Relaxed crystal structures

Mn3Al2B2 (Cmmm), relaxed in revTPSS:
{"group": "Cmmm", "cell": {"a": 2.855, "b": 17.245, "c": 2.814}, "sites": [["Mn", "2a", 0, 0, 0], ["Mn", "4i", 0, 0.1836, 0], ["Al", "4j", 0, 0.4109, 0.5], ["B", "4j", 0, 0.2788, 0.5]]}
